Relaxed structures: Amm2 BaTiO3(100) on P-3m1 Ba3MgNb2O9(01-11)

3 cells of BaTiO3(100) on 1 of Ba3MgNb2O9(01-11), with [010] along [2-1-10]; the film is strained by +1.7% and +1.5% in the plane and −0.8% along its normal. The learned potential PET-MAD placed the film on the substrate, for up to three pairs of terminations. DFT then relaxed up to 6 Å on each side of the interface, with the rest of the substrate held and the rest of the film rigid, and the same atoms of each slab alone.

The interface (30 Ba, 5 Mg, 10 Nb, 90 O and 15 Ti atoms), relaxed in r2SCAN+rVV10:
150
Lattice="5.7618 0 0 2.8809 8.655 0 0 0 51.2" pbc="T T F"
O 1.377 1.495 6.616
O 4.388 1.495 6.616
O 1.434 4.282 6.607
O 4.33 4.282 6.614
O 4.263 7.087 6.621
O 7.263 7.085 6.624
Mg 5.763 8.623 6.626
Nb 5.764 2.79 6.717
Nb 2.883 5.791 6.736
Ba 5.764 5.759 8.549
Ba 2.883 2.836 8.562
O 5.764 2.853 8.625
O 2.881 5.711 8.604
Ba 2.881 8.603 8.55
O 5.763 8.642 8.706
Nb 5.761 8.548 10.622
O 1.435 1.417 10.688
O 4.33 1.419 10.686
O 4.365 4.232 10.68
O 7.159 4.232 10.679
Mg 2.88 5.739 10.693
O 4.363 7.24 10.703
O 7.16 7.24 10.705
Nb 5.761 2.922 10.773
O 5.762 2.845 12.664
Ba 2.881 2.86 12.729
Ba 5.762 5.746 12.73
Ba 2.881 8.63 12.73
O 5.762 8.63 12.73
O 2.881 5.761 12.796
Nb 2.881 5.677 14.717
Nb 2.881 0.052 14.819
O 1.48 1.368 14.758
O 4.282 1.368 14.758
Mg 5.762 2.865 14.768
O 1.479 4.361 14.779
O 4.282 4.361 14.779
O 4.321 7.192 14.768
O 7.202 7.192 14.768
O 5.762 8.623 16.741
Ba 2.881 2.869 16.808
O 2.881 5.754 16.807
Ba 5.762 5.754 16.807
Ba 2.881 8.638 16.806
O 5.762 2.884 16.873
Nb 5.762 2.8 18.794
O 1.44 4.315 18.845
O 4.321 4.315 18.845
O 4.282 7.146 18.835
O 7.241 7.146 18.835
Mg 5.762 8.643 18.845
O 1.401 1.484 18.856
O 4.36 1.484 18.856
Nb 2.881 5.83 18.896
O 2.88 5.741 20.816
Ba 2.881 2.875 20.885
O 5.761 2.875 20.895
Ba 5.762 5.777 20.89
Ba 2.881 8.639 20.89
O 2.881 0.014 20.956
O 1.434 1.444 22.917
O 4.325 1.444 22.917
O 4.368 4.261 22.91
O 7.154 4.261 22.911
Mg 2.88 5.764 22.943
O 4.361 7.266 22.926
O 7.162 7.266 22.926
Nb 5.762 8.587 22.885
Nb 5.762 2.95 22.952
Ba 5.762 0.004 24.946
O 5.761 2.839 24.926
Ba 2.881 2.94 24.963
O 2.88 5.722 25.043
Ba 5.761 5.816 24.964
O 5.761 8.652 24.954
Ti 2.88 0.158 26.944
O 1.48 1.384 26.919
O 4.28 1.384 26.919
O 4.376 4.25 26.935
O 7.146 4.25 26.935
Ti 2.88 5.929 26.879
O 4.288 7.164 26.934
O 7.233 7.164 26.934
Ti 5.76 3.026 26.99
Ba 5.761 0.052 28.897
O 5.76 2.823 28.894
Ba 2.88 2.959 28.911
O 2.879 5.711 28.934
Ba 5.761 5.847 28.901
O 5.76 8.621 28.897
Ti 2.88 5.939 30.849
Ti 2.88 0.16 30.875
O 1.485 1.383 30.87
O 4.274 1.382 30.871
Ti 5.761 3.042 30.893
O 4.373 4.259 30.872
O 7.147 4.258 30.873
O 4.278 7.16 30.869
O 7.242 7.161 30.868
Ba 5.765 0.065 32.836
O 5.755 2.835 32.836
Ba 2.884 2.95 32.836
O 2.874 5.72 32.836
Ba 5.765 5.835 32.836
O 5.755 8.605 32.836
Ti 2.892 0.155 34.806
O 1.488 1.399 34.806
O 4.255 1.388 34.806
Ti 5.772 3.041 34.806
O 4.369 4.284 34.806
O 7.136 4.273 34.806
Ti 2.892 5.926 34.806
O 4.255 7.158 34.806
O 7.25 7.169 34.806
Ba 5.765 0.065 36.775
O 5.755 2.835 36.775
Ba 2.884 2.95 36.775
O 2.874 5.72 36.775
Ba 5.765 5.835 36.775
O 5.755 8.605 36.775
Ti 2.892 0.155 38.744
O 1.488 1.399 38.744
O 4.255 1.388 38.744
Ti 5.772 3.041 38.744
O 4.369 4.284 38.744
O 7.136 4.273 38.744
Ti 2.892 5.926 38.744
O 4.255 7.158 38.744
O 7.25 7.169 38.744
Ba 5.766 0.069 40.683
O 5.755 2.833 40.694
Ba 2.886 2.954 40.683
O 2.874 5.718 40.694
Ba 5.766 5.839 40.683
O 5.755 8.603 40.694
Ti 2.884 0.136 42.717
O 1.475 1.409 42.702
O 4.28 1.407 42.701
Ti 5.765 3.021 42.717
O 4.356 4.294 42.702
O 7.16 4.293 42.701
Ti 2.884 5.906 42.717
O 4.28 7.177 42.701
O 7.237 7.179 42.702
Ba 5.77 0.085 44.527
Ba 2.889 2.97 44.527
Ba 5.77 5.855 44.527
O 5.755 2.827 44.591
O 2.874 5.712 44.591
O 5.755 8.597 44.591

The strained slab of Amm2 BaTiO3(100) alone (15 Ba, 45 O and 15 Ti atoms), relaxed in r2SCAN+rVV10:
75
Lattice="5.7618 0 0 2.8809 8.655 0 0 0 30.72" pbc="T T F"
O 1.497 1.31 6.539
O 4.26 1.31 6.54
O 4.379 4.194 6.54
O 7.143 4.196 6.54
O 4.258 7.079 6.54
O 7.257 7.08 6.54
Ti 2.879 0.157 6.649
Ti 5.761 3.042 6.649
Ti 2.876 5.927 6.649
Ba 5.76 0.056 8.412
Ba 2.879 2.941 8.413
Ba 5.758 5.826 8.412
O 5.76 2.83 8.505
O 2.877 5.715 8.505
O 5.758 8.6 8.505
Ti 2.878 0.173 10.491
O 1.487 1.377 10.474
O 4.269 1.376 10.475
Ti 5.76 3.058 10.491
O 4.368 4.262 10.473
O 7.151 4.261 10.475
Ti 2.878 5.943 10.491
O 4.269 7.146 10.475
O 7.248 7.147 10.474
Ba 5.764 0.068 12.435
O 5.754 2.839 12.435
Ba 2.883 2.953 12.435
O 2.873 5.724 12.435
Ba 5.764 5.838 12.435
O 5.754 8.609 12.435
Ti 2.89 0.159 14.405
O 1.487 1.402 14.405
O 4.254 1.392 14.404
Ti 5.771 3.044 14.405
O 4.367 4.287 14.405
O 7.135 4.277 14.404
Ti 2.89 5.929 14.405
O 4.254 7.162 14.404
O 7.248 7.172 14.405
Ba 5.764 0.068 16.374
O 5.754 2.839 16.374
Ba 2.883 2.953 16.374
O 2.873 5.724 16.374
Ba 5.764 5.838 16.374
O 5.754 8.609 16.374
Ti 2.89 0.159 18.343
O 1.487 1.402 18.343
O 4.254 1.392 18.343
Ti 5.771 3.044 18.343
O 4.367 4.287 18.343
O 7.135 4.277 18.343
Ti 2.89 5.929 18.343
O 4.254 7.162 18.343
O 7.248 7.172 18.343
Ba 5.765 0.073 20.282
O 5.754 2.837 20.293
Ba 2.884 2.958 20.282
O 2.873 5.722 20.293
Ba 5.765 5.843 20.282
O 5.754 8.607 20.293
Ti 2.882 0.14 22.316
O 1.473 1.413 22.301
O 4.278 1.411 22.3
Ti 5.763 3.024 22.316
O 4.354 4.298 22.301
O 7.159 4.296 22.3
Ti 2.882 5.91 22.316
O 4.278 7.181 22.3
O 7.235 7.183 22.301
Ba 5.768 0.088 24.126
Ba 2.887 2.973 24.126
Ba 5.768 5.858 24.126
O 5.753 2.831 24.19
O 2.872 5.716 24.19
O 5.753 8.601 24.19

The interface (30 Ba, 5 Mg, 10 Nb, 90 O and 15 Ti atoms), relaxed in r2SCAN+rVV10:
150
Lattice="5.7618 0 0 2.8809 8.655 0 0 0 51.84" pbc="T T F"
O 5.761 8.629 6.818
Ba 2.885 2.678 6.994
O 5.761 2.832 6.954
O 2.881 5.715 6.964
Ba 5.766 5.959 6.986
Ba 2.886 8.606 7.023
O 1.397 1.469 8.944
O 4.365 1.47 8.944
Nb 5.764 2.818 8.88
O 4.331 4.281 8.932
O 7.187 4.285 8.931
Nb 2.883 5.786 8.94
O 4.286 7.128 8.933
O 7.24 7.128 8.934
Mg 5.763 8.635 8.916
O 2.881 5.702 10.911
Ba 2.884 2.869 11.012
O 5.762 2.853 10.995
Ba 5.764 5.744 11.003
Ba 2.882 8.611 10.994
O 5.761 8.639 11.06
O 1.441 1.414 13.031
O 4.321 1.414 13.031
O 4.36 4.245 13.02
O 7.163 4.245 13.02
Mg 2.881 5.741 13.031
O 4.36 7.238 13.042
O 7.163 7.238 13.042
Nb 5.762 8.554 12.98
Nb 5.762 2.929 13.082
O 5.762 2.845 15.004
Ba 2.881 2.86 15.069
Ba 5.762 5.746 15.07
O 2.881 5.761 15.135
Ba 2.881 8.63 15.07
O 5.762 8.63 15.07
O 1.48 1.368 17.097
O 4.282 1.368 17.097
Mg 5.762 2.865 17.108
O 1.479 4.361 17.119
O 4.282 4.361 17.119
Nb 2.881 5.677 17.057
O 4.321 7.192 17.108
O 7.202 7.192 17.108
Nb 2.881 0.052 17.159
Ba 2.881 2.869 19.147
O 2.881 5.754 19.147
Ba 5.762 5.754 19.147
Ba 2.881 8.638 19.146
O 5.762 8.623 19.081
O 5.762 2.884 19.213
Nb 5.762 2.804 21.129
O 1.398 1.488 21.198
O 4.363 1.488 21.198
O 1.438 4.312 21.187
O 4.322 4.312 21.187
Nb 2.881 5.829 21.242
O 4.281 7.143 21.178
O 7.242 7.143 21.178
Mg 5.762 8.644 21.195
Ba 2.881 2.87 23.227
O 5.761 2.876 23.235
O 2.88 5.739 23.159
Ba 5.762 5.77 23.236
Ba 2.88 8.639 23.233
O 2.88 0.016 23.302
Nb 5.761 8.574 25.234
O 1.427 1.439 25.259
O 4.332 1.439 25.258
Nb 5.761 2.936 25.286
O 4.365 4.255 25.25
O 7.156 4.255 25.25
Mg 2.88 5.751 25.29
O 4.363 7.259 25.27
O 7.159 7.259 25.27
O 2.88 0.053 27.294
Ba 2.88 2.86 27.297
O 5.76 2.887 27.269
Ba 5.759 5.737 27.304
Ba 2.88 8.58 27.3
O 2.88 5.791 27.386
Ti 2.878 5.595 29.229
O 1.391 1.504 29.264
O 4.368 1.503 29.263
Ti 5.76 2.728 29.316
O 1.466 4.36 29.273
O 4.293 4.36 29.274
O 4.377 7.278 29.273
O 7.146 7.278 29.274
Ti 5.761 8.503 29.291
O 2.877 0.055 31.24
Ba 2.882 2.827 31.246
O 5.758 2.917 31.238
Ba 5.763 5.697 31.243
Ba 2.883 8.56 31.247
O 2.876 5.815 31.265
O 1.375 1.488 33.208
O 4.37 1.477 33.209
Ti 5.773 2.72 33.209
O 1.489 4.362 33.209
O 4.256 4.373 33.208
Ti 2.892 5.605 33.209
O 4.37 7.247 33.209
O 7.137 7.258 33.208
Ti 5.773 8.491 33.209
O 2.875 0.041 35.178
Ba 2.885 2.811 35.178
O 5.756 2.926 35.178
Ba 5.766 5.696 35.178
O 2.875 5.811 35.178
Ba 2.885 8.581 35.178
O 1.375 1.488 37.147
O 4.37 1.477 37.147
Ti 5.773 2.72 37.147
O 1.489 4.362 37.147
O 4.256 4.373 37.147
Ti 2.892 5.605 37.147
O 4.37 7.247 37.147
O 7.137 7.258 37.147
Ti 5.773 8.491 37.147
O 2.875 0.041 39.116
Ba 2.885 2.811 39.116
O 5.756 2.926 39.116
Ba 5.766 5.696 39.116
O 2.875 5.811 39.116
Ba 2.885 8.581 39.116
O 1.389 1.504 41.077
O 4.372 1.506 41.077
Ti 5.761 2.705 41.061
O 1.491 4.391 41.077
O 4.27 4.389 41.077
Ti 2.881 5.59 41.061
O 4.372 7.276 41.077
O 7.151 7.274 41.077
Ti 5.761 8.476 41.061
O 2.88 0.046 43.042
O 5.761 2.931 43.042
O 2.88 5.816 43.042
Ba 2.882 2.82 43.138
Ba 5.763 5.705 43.138
Ba 2.882 8.59 43.138
Ti 5.763 2.72 44.905
Ti 2.882 5.605 44.905
Ti 5.763 8.49 44.905
O 1.381 1.566 45.021
O 4.385 1.567 45.021
O 1.504 4.452 45.021
O 4.262 4.451 45.021
O 4.385 7.337 45.021
O 7.143 7.336 45.021

The strained slab of Amm2 BaTiO3(100) alone (15 Ba, 45 O and 15 Ti atoms), relaxed in r2SCAN+rVV10:
75
Lattice="5.7618 0 0 2.8809 8.655 0 0 0 30.72" pbc="T T F"
O 2.878 0.047 6.527
O 5.758 2.931 6.527
O 2.877 5.817 6.527
Ba 2.878 2.793 6.593
Ba 5.759 5.679 6.592
Ba 2.877 8.565 6.593
O 1.401 1.471 8.422
O 4.356 1.471 8.422
Ti 5.759 2.739 8.403
O 1.474 4.356 8.421
O 4.282 4.356 8.422
Ti 2.878 5.624 8.403
O 4.355 7.24 8.421
O 7.162 7.241 8.422
Ti 5.758 8.508 8.404
O 2.875 0.041 10.42
Ba 2.882 2.809 10.441
O 5.756 2.926 10.42
Ba 5.763 5.694 10.441
O 2.875 5.811 10.421
Ba 2.881 8.579 10.441
O 1.373 1.488 12.376
O 4.368 1.477 12.377
Ti 5.772 2.72 12.376
O 1.487 4.362 12.377
O 4.254 4.373 12.376
Ti 2.891 5.605 12.376
O 4.368 7.247 12.377
O 7.135 7.258 12.376
Ti 5.771 8.49 12.376
O 2.873 0.041 14.346
Ba 2.883 2.811 14.346
O 5.754 2.925 14.346
Ba 5.764 5.696 14.346
O 2.873 5.811 14.346
Ba 2.883 8.581 14.346
O 1.373 1.488 16.315
O 4.368 1.477 16.315
Ti 5.772 2.72 16.315
O 1.487 4.362 16.315
O 4.254 4.373 16.315
Ti 2.891 5.605 16.315
O 4.368 7.247 16.315
O 7.135 7.258 16.315
Ti 5.771 8.49 16.315
O 2.873 0.041 18.284
Ba 2.883 2.811 18.284
O 5.754 2.925 18.284
Ba 5.764 5.696 18.284
O 2.873 5.811 18.284
Ba 2.883 8.581 18.284
O 1.387 1.504 20.245
O 4.37 1.506 20.245
Ti 5.76 2.705 20.229
O 1.49 4.391 20.245
O 4.268 4.389 20.245
Ti 2.879 5.59 20.229
O 4.37 7.276 20.245
O 7.149 7.274 20.245
Ti 5.76 8.475 20.229
O 2.879 0.045 22.21
O 5.76 2.93 22.21
O 2.879 5.815 22.21
Ba 2.881 2.82 22.306
Ba 5.761 5.705 22.306
Ba 2.881 8.59 22.306
Ti 5.761 2.72 24.073
Ti 2.88 5.605 24.073
Ti 5.761 8.49 24.073
O 1.38 1.566 24.189
O 4.383 1.567 24.189
O 1.502 4.452 24.189
O 4.261 4.451 24.189
O 4.383 7.337 24.189
O 7.142 7.336 24.189

The interface (30 Ba, 5 Mg, 10 Nb, 90 O and 15 Ti atoms), relaxed in r2SCAN+rVV10:
150
Lattice="5.7618 0 0 2.8809 8.655 0 0 0 51.84" pbc="T T F"
O 5.761 8.629 6.812
O 5.761 2.832 6.948
Ba 2.885 2.678 6.988
O 2.881 5.715 6.958
Ba 5.766 5.959 6.981
Ba 2.886 8.606 7.017
O 1.397 1.469 8.938
O 4.365 1.47 8.938
Nb 5.764 2.818 8.874
O 4.331 4.281 8.927
O 7.187 4.285 8.925
Nb 2.883 5.786 8.934
O 4.286 7.128 8.927
O 7.24 7.128 8.928
Mg 5.763 8.635 8.911
O 2.881 5.702 10.905
Ba 2.884 2.869 11.007
O 5.762 2.853 10.989
Ba 5.764 5.744 10.997
Ba 2.882 8.611 10.988
O 5.761 8.639 11.055
O 1.441 1.414 13.025
O 4.321 1.414 13.025
O 4.36 4.245 13.015
O 7.163 4.245 13.015
Mg 2.881 5.741 13.025
O 4.36 7.238 13.036
O 7.163 7.238 13.036
Nb 5.762 8.554 12.974
Nb 5.762 2.929 13.076
O 5.762 2.845 14.998
Ba 2.881 2.86 15.063
Ba 5.762 5.746 15.065
O 2.881 5.761 15.13
Ba 2.881 8.63 15.064
O 5.762 8.63 15.064
O 1.48 1.368 17.092
O 4.282 1.368 17.092
Mg 5.762 2.865 17.102
O 1.479 4.361 17.113
O 4.282 4.361 17.113
Nb 2.881 5.677 17.051
O 4.321 7.192 17.102
O 7.202 7.192 17.102
Nb 2.881 0.052 17.154
Ba 2.881 2.869 19.142
O 2.881 5.754 19.141
Ba 5.762 5.754 19.141
Ba 2.881 8.638 19.14
O 5.762 8.623 19.075
O 5.762 2.884 19.207
Nb 5.769 2.799 21.122
O 1.4 1.48 21.162
O 4.365 1.487 21.22
O 1.435 4.312 21.191
O 4.316 4.315 21.163
Nb 2.884 5.827 21.231
O 4.283 7.142 21.188
O 7.246 7.142 21.158
Mg 5.765 8.642 21.181
Ba 2.891 2.866 23.242
O 5.789 2.885 23.211
O 2.869 5.745 23.158
Ba 5.772 5.747 23.238
Ba 2.91 8.638 23.24
O 2.843 0.023 23.303
O 4.406 4.219 25.003
O 1.344 1.489 25.062
O 7.137 7.28 25.098
Mg 2.961 5.692 25.224
Nb 5.82 8.545 25.212
Nb 5.793 2.925 25.259
O 4.313 7.293 25.45
O 4.246 1.465 25.451
O 7.152 4.314 25.459
O 2.755 0.129 27.275
O 5.638 2.945 27.271
O 2.783 5.875 27.32
Ti 7.035 4.673 27.435
Ti 3.992 7.444 27.423
O 5.677 0.041 27.525
Ti 4.022 1.707 27.454
O 2.82 2.959 27.534
O 5.734 5.828 27.515
Ba 1.252 1.637 29.309
Ba 4.185 4.527 29.316
Ba 7.008 7.42 29.333
O 4.19 1.524 29.359
O 7.087 4.407 29.361
O 4.204 7.301 29.357
O 2.686 0.08 31.318
O 5.663 0.07 31.326
Ti 4.168 1.746 31.336
O 2.784 2.958 31.329
O 5.568 2.955 31.313
Ti 7.065 4.629 31.323
O 2.698 5.847 31.311
O 5.674 5.84 31.327
Ti 4.168 7.515 31.324
O 4.174 1.53 33.285
Ba 1.303 1.644 33.285
O 7.055 4.415 33.285
Ba 4.184 4.529 33.285
O 4.174 7.3 33.285
Ba 7.064 7.414 33.285
O 2.674 0.082 35.254
O 5.668 0.093 35.254
Ti 4.191 1.735 35.254
O 2.787 2.978 35.254
O 5.554 2.967 35.254
Ti 7.072 4.62 35.254
O 2.674 5.853 35.254
O 5.668 5.863 35.254
Ti 4.191 7.505 35.254
O 4.174 1.53 37.223
Ba 1.303 1.644 37.224
O 7.055 4.415 37.223
Ba 4.184 4.529 37.224
O 4.174 7.3 37.223
Ba 7.064 7.414 37.224
O 2.674 0.082 39.193
O 5.668 0.093 39.193
Ti 4.191 1.735 39.193
O 2.787 2.978 39.193
O 5.554 2.967 39.193
Ti 7.072 4.62 39.193
O 2.674 5.853 39.193
O 5.668 5.863 39.193
Ti 4.191 7.505 39.193
O 4.173 1.528 41.142
Ba 1.304 1.649 41.132
O 7.054 4.412 41.142
Ba 4.185 4.534 41.132
O 4.173 7.298 41.142
Ba 7.066 7.419 41.132
O 2.698 0.102 43.15
O 5.579 2.987 43.15
O 2.698 5.872 43.15
O 5.655 0.103 43.15
Ti 4.183 1.715 43.166
O 2.774 2.989 43.15
Ti 7.064 4.6 43.166
O 5.655 5.874 43.15
Ti 4.183 7.485 43.166
O 4.173 1.522 45.039
Ba 1.307 1.664 44.975
O 7.054 4.407 45.039
Ba 4.188 4.549 44.975
O 4.173 7.292 45.039
Ba 7.069 7.434 44.975
